Relaxed crystal structures

LiTbP4O12 (C2/c), relaxed in r2SCAN:
{"group": "C2/c", "cell": {"a": 16.277, "b": 7.02, "c": 9.598, "beta": 126.12}, "sites": [["Li", "4e", 0, 0.2065, 0.25], ["Tb", "4e", 0, 0.7034, 0.25], ["P", "8f", 0.1374, 0.9472, 0.6603], ["P", "8f", 0.1463, 0.3494, 0.597], ["O", "8f", 0.0648, 0.0032, 0.2026], ["O", "8f", 0.0705, 0.4148, 0.4161], ["O", "8f", 0.113, 0.2172, 0.0439], ["O", "8f", 0.1284, 0.3847, 0.7296], ["O", "8f", 0.1568, 0.1246, 0.5802], ["O", "8f", 0.2448, 0.0789, 0.3428]]}

LiSb(PO4)2 (C2/m), relaxed in r2SCAN:
{"group": "C2/m", "cell": {"a": 8.027, "b": 5.221, "c": 7.269, "beta": 97.4}, "sites": [["Li", "2a", 0, 0, 0], ["Sb", "2c", 0, 0, 0.5], ["P", "4i", 0.3288, 0, 0.2812], ["O", "4i", 0.2348, 0, 0.4561], ["O", "4i", 0.2214, 0, 0.1017], ["O", "8j", 0.052, 0.2604, 0.6966]]}

CuSb(PO4)2 (C2/m), relaxed in r2SCAN:
{"group": "C2/m", "cell": {"a": 8.199, "b": 5.223, "c": 8.004, "beta": 101.34}, "sites": [["Cu", "2a", 0, 0, 0], ["Sb", "2c", 0, 0, 0.5], ["P", "4i", 0.3164, 0, 0.2981], ["O", "4i", 0.2239, 0, 0.4496], ["O", "4i", 0.2117, 0, 0.125], ["O", "8j", 0.0671, 0.2613, 0.6775]]}

Na2SrGeSb2(PO4)6 (C2/m), relaxed in r2SCAN:
{"group": "C2/m", "cell": {"a": 7.95, "b": 15.501, "c": 7.382, "beta": 93.51}, "sites": [["Sr", "2a", 0, 0, 0], ["Na", "4g", 0, 0.3448, 0], ["Ge", "2c", 0, 0, 0.5], ["Sb", "4h", 0, 0.3317, 0.5], ["P", "4i", 0.3585, 0, 0.7089], ["P", "8j", 0.3706, 0.3373, 0.717], ["O", "4i", 0.2323, 0, 0.5433], ["O", "8j", 0.2419, 0.3327, 0.5501], ["O", "4i", 0.2934, 0, 0.8927], ["O", "8j", 0.3034, 0.3436, 0.8991], ["O", "8j", 0.0149, 0.0835, 0.3162], ["O", "8j", 0.0198, 0.2466, 0.302], ["O", "8j", 0.0237, 0.4192, 0.3091]]}

Na2BaGeSb2(PO4)6 (C2/m), relaxed in r2SCAN:
{"group": "C2/m", "cell": {"a": 8.012, "b": 15.5, "c": 7.671, "beta": 93.74}, "sites": [["Ba", "2a", 0, 0, 0], ["Na", "4g", 0, 0.361, 0], ["Ge", "2c", 0, 0, 0.5], ["Sb", "4h", 0, 0.3307, 0.5], ["P", "4i", 0.3629, 0, 0.702], ["P", "8j", 0.369, 0.3375, 0.7077], ["O", "4i", 0.2313, 0, 0.5486], ["O", "8j", 0.2401, 0.3326, 0.5476], ["O", "4i", 0.3086, 0, 0.884], ["O", "8j", 0.3019, 0.345, 0.8826], ["O", "8j", 0.0167, 0.0839, 0.3257], ["O", "8j", 0.0219, 0.2462, 0.3091], ["O", "8j", 0.0214, 0.4191, 0.3175]]}

Na2SrGeSb2(PO4)6 (C2/c), relaxed in PBEsol:
{"group": "C2/c", "cell": {"a": 16.618, "b": 15.434, "c": 8.036, "beta": 116.07}, "sites": [["Na", "4e", 0, 0.054, 0.25], ["Na", "4e", 0, 0.384, 0.25], ["Sr", "4e", 0, 0.7306, 0.25], ["Ge", "4c", 0.25, 0.25, 0], ["Sb", "8f", 0.2493, 0.0825, 0.4996], ["P", "8f", 0.1418, 0.0903, 0.7591], ["P", "8f", 0.1444, 0.4163, 0.7636], ["P", "8f", 0.1464, 0.2468, 0.2505], ["O", "8f", 0.0507, 0.081, 0.6034], ["O", "8f", 0.0538, 0.3998, 0.6096], ["O", "8f", 0.0557, 0.2601, 0.0946], ["O", "8f", 0.1462, 0.1594, 0.354], ["O", "8f", 0.1456, 0.4941, 0.3612], ["O", "8f", 0.1494, 0.1773, 0.866], ["O", "8f", 0.1612, 0.0138, 0.9036], ["O", "8f", 0.1644, 0.3202, 0.4007], ["O", "8f", 0.1681, 0.3437, 0.9132], ["O", "8f", 0.2239, 0.0892, 0.7137], ["O", "8f", 0.2248, 0.4233, 0.7142], ["O", "8f", 0.2277, 0.2435, 0.207]]}

Na2SrGeSb2(PO4)6 (C2/c), relaxed in r2SCAN:
{"group": "C2/c", "cell": {"a": 16.48, "b": 15.413, "c": 8.009, "beta": 115.75}, "sites": [["Na", "4e", 0, 0.057, 0.25], ["Na", "4e", 0, 0.3854, 0.25], ["Sr", "4e", 0, 0.7332, 0.25], ["Ge", "4c", 0.25, 0.25, 0], ["Sb", "8f", 0.2484, 0.0826, 0.498], ["P", "8f", 0.1408, 0.0902, 0.7596], ["P", "8f", 0.1446, 0.4165, 0.765], ["P", "8f", 0.1458, 0.2476, 0.2521], ["O", "8f", 0.0494, 0.0832, 0.6053], ["O", "8f", 0.0541, 0.4015, 0.6111], ["O", "8f", 0.055, 0.2611, 0.0982], ["O", "8f", 0.1465, 0.1606, 0.3561], ["O", "8f", 0.1477, 0.495, 0.3657], ["O", "8f", 0.1507, 0.1759, 0.8699], ["O", "8f", 0.1595, 0.0126, 0.8998], ["O", "8f", 0.165, 0.321, 0.4015], ["O", "8f", 0.1676, 0.3429, 0.9112], ["O", "8f", 0.222, 0.0886, 0.7104], ["O", "8f", 0.2251, 0.4228, 0.7145], ["O", "8f", 0.2266, 0.2444, 0.2055]]}

Na5SrGeSb5(PO4)12 (P2/m), relaxed in r2SCAN:
{"group": "P2/m", "cell": {"a": 7.972, "b": 15.58, "c": 7.35, "beta": 92.16}, "sites": [["Sr", "1a", 0, 0, 0], ["Na", "2i", 0, 0.3358, 0], ["Na", "1e", 0.5, 0.5, 0], ["Na", "2j", 0.5, 0.1585, 0], ["Ge", "1c", 0, 0, 0.5], ["Sb", "2k", 0, 0.3319, 0.5], ["Sb", "1h", 0.5, 0.5, 0.5], ["Sb", "2l", 0.5, 0.1671, 0.5], ["P", "2m", 0.3554, 0, 0.7093], ["P", "4o", 0.3609, 0.333, 0.7209], ["P", "2n", 0.8618, 0.5, 0.719], ["P", "4o", 0.8663, 0.1625, 0.7158], ["O", "2m", 0.2317, 0, 0.5445], ["O", "4o", 0.2415, 0.3329, 0.5478], ["O", "2n", 0.7413, 0.5, 0.5467], ["O", "4o", 0.7407, 0.1669, 0.5492], ["O", "2m", 0.2885, 0, 0.8943], ["O", "4o", 0.2841, 0.3328, 0.8994], ["O", "2n", 0.7859, 0.5, 0.8981], ["O", "4o", 0.7966, 0.1568, 0.899], ["O", "4o", 0.0189, 0.0834, 0.3166], ["O", "4o", 0.0238, 0.246, 0.3038], ["O", "4o", 0.0234, 0.419, 0.3061], ["O", "4o", 0.524, 0.4139, 0.3045], ["O", "4o", 0.5231, 0.2525, 0.3037], ["O", "4o", 0.5265, 0.0803, 0.3089]]}

Na2SrGeSb2(PO4)6 (R3), relaxed in r2SCAN:
{"group": "R3", "cell": {"a": 8.395, "c": 22.672}, "sites": [["Na", "3a", 0, 0, 0.0035], ["Sr", "3a", 0, 0, 0.1481], ["Sb", "3a", 0, 0, 0.3553], ["Na", "3a", 0, 0, 0.5073], ["Ge", "3a", 0, 0, 0.6528], ["Sb", "3a", 0, 0, 0.8542], ["P", "9b", 0.3036, -0.0138, 0.2551], ["P", "9b", 0.9866, 0.718, 0.747], ["O", "9b", 0.1821, 0.9012, 0.2031], ["O", "9b", 0.2437, 0.1548, 0.0734], ["O", "9b", 0.9752, 0.1828, 0.308], ["O", "9b", 0.1793, 0.173, 0.4136], ["O", "9b", -0.0817, 0.7951, 0.6992], ["O", "9b", 0.7927, 0.8556, 0.6063], ["O", "9b", 0.8284, 0.0484, 0.809], ["O", "9b", 0.8003, 0.8526, 0.9104]]}
